Relaxed surfaces of NbMo3N16Al8H8 (P63/mmc)

Miller indices refer to the conventional cell with roughly a = 6.1 Å, c = 21.7 Å. A slab's termination, or an adsorbate's site, needn't be the most stable one. Unless it was free, the lattice is the bulk crystal's, which may come from another functional.

A (0001) slab (16 Al, 16 H, 6 Mo, 32 N and 2 Nb atoms), relaxed in PBEsol:
72
Lattice="6.0586 0 0 -3.0293 5.2469 0 0 0 35.0077" pbc="T T F"
H 0 1.739 7.395
H 3.029 1.749 7.399
H -1.524 4.378 7.395
H 1.524 4.378 7.395
N 0 1.747 8.422
N 3.029 1.749 8.427
N -1.517 4.374 8.422
N 1.517 4.374 8.422
Al 0 0 9.133
Al -1.511 2.626 9.129
Al 1.511 2.626 9.129
Al 0 5.242 9.129
N 0 0 10.94
N -1.493 2.636 10.932
N 1.493 2.636 10.932
N 0 5.221 10.932
Nb 3.029 1.749 12.131
Mo 0 1.756 12.132
Mo -1.508 4.369 12.132
Mo 1.508 4.369 12.132
N 0 0 13.324
N -1.493 2.636 13.332
N 1.493 2.636 13.332
N 0 5.222 13.332
Al 0 0 15.13
Al -1.511 2.626 15.132
Al 1.511 2.626 15.132
Al 0 5.242 15.132
N 0 1.747 15.846
N 3.029 1.749 15.84
N -1.517 4.373 15.846
N 1.517 4.373 15.846
H 0 1.742 16.875
H 3.029 1.749 16.87
H -1.521 4.376 16.875
H 1.521 4.376 16.875
H 1.509 0.871 18.133
H 4.55 0.871 18.133
H 0 3.498 18.137
H 3.029 3.505 18.133
N 1.513 0.873 19.162
N 4.546 0.873 19.162
N 0 3.498 19.167
N 3.029 3.5 19.162
Al 0 0 19.878
Al 3.029 0.004 19.875
Al 1.518 2.621 19.875
Al 4.54 2.621 19.875
N 0 0 21.683
N 3.029 0.025 21.675
N 1.536 2.611 21.675
N 4.522 2.611 21.675
Mo 1.521 0.878 22.876
Mo 4.538 0.878 22.876
Nb 0 3.498 22.876
Mo 3.029 3.491 22.876
N 0 0 24.067
N 3.029 0.025 24.076
N 1.537 2.611 24.076
N 4.522 2.611 24.076
Al 0 0 25.875
Al 3.029 0.005 25.878
Al 1.519 2.621 25.878
Al 4.54 2.621 25.878
N 1.513 0.873 26.586
N 4.546 0.873 26.586
N 0 3.498 26.58
N 3.029 3.5 26.586
H 1.506 0.869 27.613
H 4.553 0.869 27.613
H 0 3.498 27.609
H 3.029 3.508 27.613

A (0001) slab with Al8Mo3N16NbH6 beyond the crystal's formula (48 Al, 46 H, 18 Mo, 96 N and 6 Nb atoms), relaxed in PBEsol:
214
Lattice="6.0586 0 0 0 10.4937 0 0 0 45.7509" pbc="T T F"
H 0 1.743 7.419
H 3.029 1.747 7.434
H 1.51 4.419 7.419
H 4.548 4.419 7.419
H 3.029 6.98 7.417
H 1.486 9.589 7.414
H 4.573 9.589 7.414
N 0 1.745 8.446
N 1.517 4.371 8.445
N 4.541 4.371 8.445
N 0 7 8.404
N 3.029 7.004 8.444
N 1.514 9.624 8.44
N 4.544 9.624 8.44
N 3.029 1.745 8.462
Al 1.508 2.637 9.124
Al 4.551 2.637 9.124
Al 0 5.33 9.071
Al 3.029 5.266 9.113
Al 1.456 7.83 9.066
Al 4.602 7.83 9.066
Al 0 10.478 9.121
Al 3.029 10.467 9.12
N 0 0.004 10.947
N 1.492 2.632 10.944
N 4.567 2.632 10.944
N 0 5.195 10.931
N 3.029 5.246 10.942
N 1.554 7.9 10.93
N 4.505 7.9 10.93
N 3.029 10.476 10.943
Nb 3.029 1.749 12.131
Mo 0 1.758 12.134
Mo 1.502 4.367 12.124
Mo 4.557 4.367 12.124
Nb 0 7 12.091
Mo 3.029 7.018 12.115
Mo 1.526 9.614 12.125
Mo 4.533 9.614 12.125
N 1.492 2.638 13.333
N 4.567 2.638 13.333
N 0 5.23 13.318
N 3.029 5.256 13.312
N 1.532 7.882 13.319
N 4.526 7.882 13.319
N 0 10.489 13.321
N 3.029 10.467 13.333
Al 0 0.001 15.126
Al 1.51 2.628 15.134
Al 4.548 2.628 15.134
Al 0 5.245 15.12
Al 3.029 5.251 15.117
Al 1.519 7.875 15.12
Al 4.54 7.875 15.12
Al 3.029 10.491 15.133
N 0 1.748 15.847
N 3.029 1.751 15.842
N 1.517 4.378 15.84
N 4.542 4.378 15.84
N 0 6.999 15.827
N 3.029 6.997 15.836
N 1.512 9.621 15.844
N 4.546 9.621 15.844
H 0 1.739 16.876
H 3.029 1.75 16.872
H 1.521 4.387 16.868
H 4.538 4.387 16.868
H 0 6.998 16.856
H 3.029 6.994 16.865
H 1.507 9.617 16.872
H 4.552 9.617 16.872
H 1.508 0.866 18.134
H 4.55 0.866 18.134
H 0 3.495 18.138
H 3.029 3.503 18.134
H 1.521 6.116 18.134
H 4.537 6.116 18.134
H 0 8.748 18.134
H 3.029 8.741 18.139
N 1.513 0.87 19.163
N 4.546 0.87 19.163
N 0 3.494 19.169
N 3.029 3.496 19.163
N 1.517 6.117 19.163
N 4.542 6.117 19.163
N 0 8.743 19.163
N 3.029 8.741 19.169
Al 3.029 0.001 19.874
Al 1.519 2.618 19.874
Al 4.54 2.618 19.874
Al 0 5.248 19.874
Al 3.029 5.243 19.877
Al 1.511 7.864 19.875
Al 4.548 7.864 19.875
Al 0 10.49 19.877
N 3.029 0.023 21.675
N 1.536 2.608 21.675
N 4.522 2.608 21.675
N 3.029 5.244 21.683
N 0 5.269 21.675
N 1.493 7.855 21.675
N 4.566 7.855 21.675
N 0 10.491 21.683
Mo 1.521 0.876 22.875
Mo 4.537 0.876 22.875
Nb 0 3.495 22.875
Mo 3.029 3.488 22.875
Mo 1.508 6.122 22.875
Mo 4.55 6.122 22.875
Mo 0 8.735 22.875
Nb 3.029 8.742 22.875
N 3.029 0.023 24.076
N 1.536 2.608 24.076
N 4.522 2.608 24.076
N 3.029 5.244 24.068
N 0 5.269 24.076
N 1.493 7.855 24.076
N 4.566 7.855 24.076
N 0 10.491 24.068
Al 3.029 0.001 25.876
Al 1.519 2.618 25.877
Al 4.54 2.618 25.877
Al 0 5.248 25.877
Al 3.029 5.243 25.874
Al 1.511 7.864 25.876
Al 4.548 7.864 25.876
Al 0 10.49 25.874
N 1.513 0.87 26.588
N 4.546 0.87 26.588
N 0 3.494 26.582
N 3.029 3.496 26.588
N 1.517 6.117 26.588
N 4.542 6.117 26.588
N 0 8.743 26.588
N 3.029 8.741 26.582
H 1.508 0.866 27.617
H 4.55 0.866 27.617
H 0 3.495 27.612
H 3.029 3.503 27.617
H 1.521 6.116 27.617
H 4.537 6.116 27.617
H 0 8.748 27.617
H 3.029 8.741 27.612
H 0 1.739 28.875
H 3.029 1.75 28.879
H 1.521 4.387 28.882
H 4.538 4.387 28.882
H 0 6.998 28.894
H 3.029 6.994 28.886
H 1.507 9.617 28.878
H 4.552 9.617 28.878
N 0 1.748 29.904
N 3.029 1.751 29.909
N 1.517 4.378 29.911
N 4.542 4.378 29.911
N 0 6.999 29.924
N 3.029 6.997 29.915
N 1.512 9.621 29.907
N 4.546 9.621 29.907
Al 0 0.001 30.625
Al 1.51 2.628 30.617
Al 4.548 2.628 30.617
Al 0 5.245 30.631
Al 3.029 5.251 30.633
Al 1.519 7.875 30.631
Al 4.54 7.875 30.631
Al 3.029 10.491 30.618
N 1.492 2.638 32.417
N 4.567 2.638 32.417
N 0 5.23 32.432
N 3.029 5.256 32.439
N 1.532 7.882 32.432
N 4.526 7.882 32.432
N 0 10.489 32.43
N 3.029 10.467 32.418
Nb 3.029 1.749 33.62
Mo 0 1.758 33.617
Mo 1.502 4.367 33.626
Mo 4.557 4.367 33.626
Mo 3.029 7.018 33.635
Mo 1.526 9.614 33.625
Mo 4.533 9.614 33.625
Nb 0 7 33.66
N 0 0.004 34.804
N 1.492 2.632 34.807
N 4.567 2.632 34.807
N 0 5.195 34.82
N 3.029 5.246 34.809
N 1.554 7.9 34.821
N 4.505 7.9 34.821
N 3.029 10.476 34.808
Al 1.508 2.637 36.627
Al 4.551 2.637 36.627
Al 3.029 5.266 36.638
Al 0 10.478 36.63
Al 3.029 10.467 36.631
Al 0 5.33 36.68
Al 1.456 7.83 36.685
Al 4.602 7.83 36.685
N 0 1.745 37.305
N 3.029 1.745 37.289
N 1.517 4.371 37.306
N 4.541 4.371 37.306
N 0 7 37.347
N 3.029 7.004 37.307
N 1.514 9.624 37.311
N 4.544 9.624 37.311
H 0 1.743 38.332
H 3.029 1.747 38.317
H 1.51 4.419 38.332
H 4.548 4.419 38.332
H 3.029 6.98 38.334
H 1.486 9.589 38.336
H 4.573 9.589 38.336
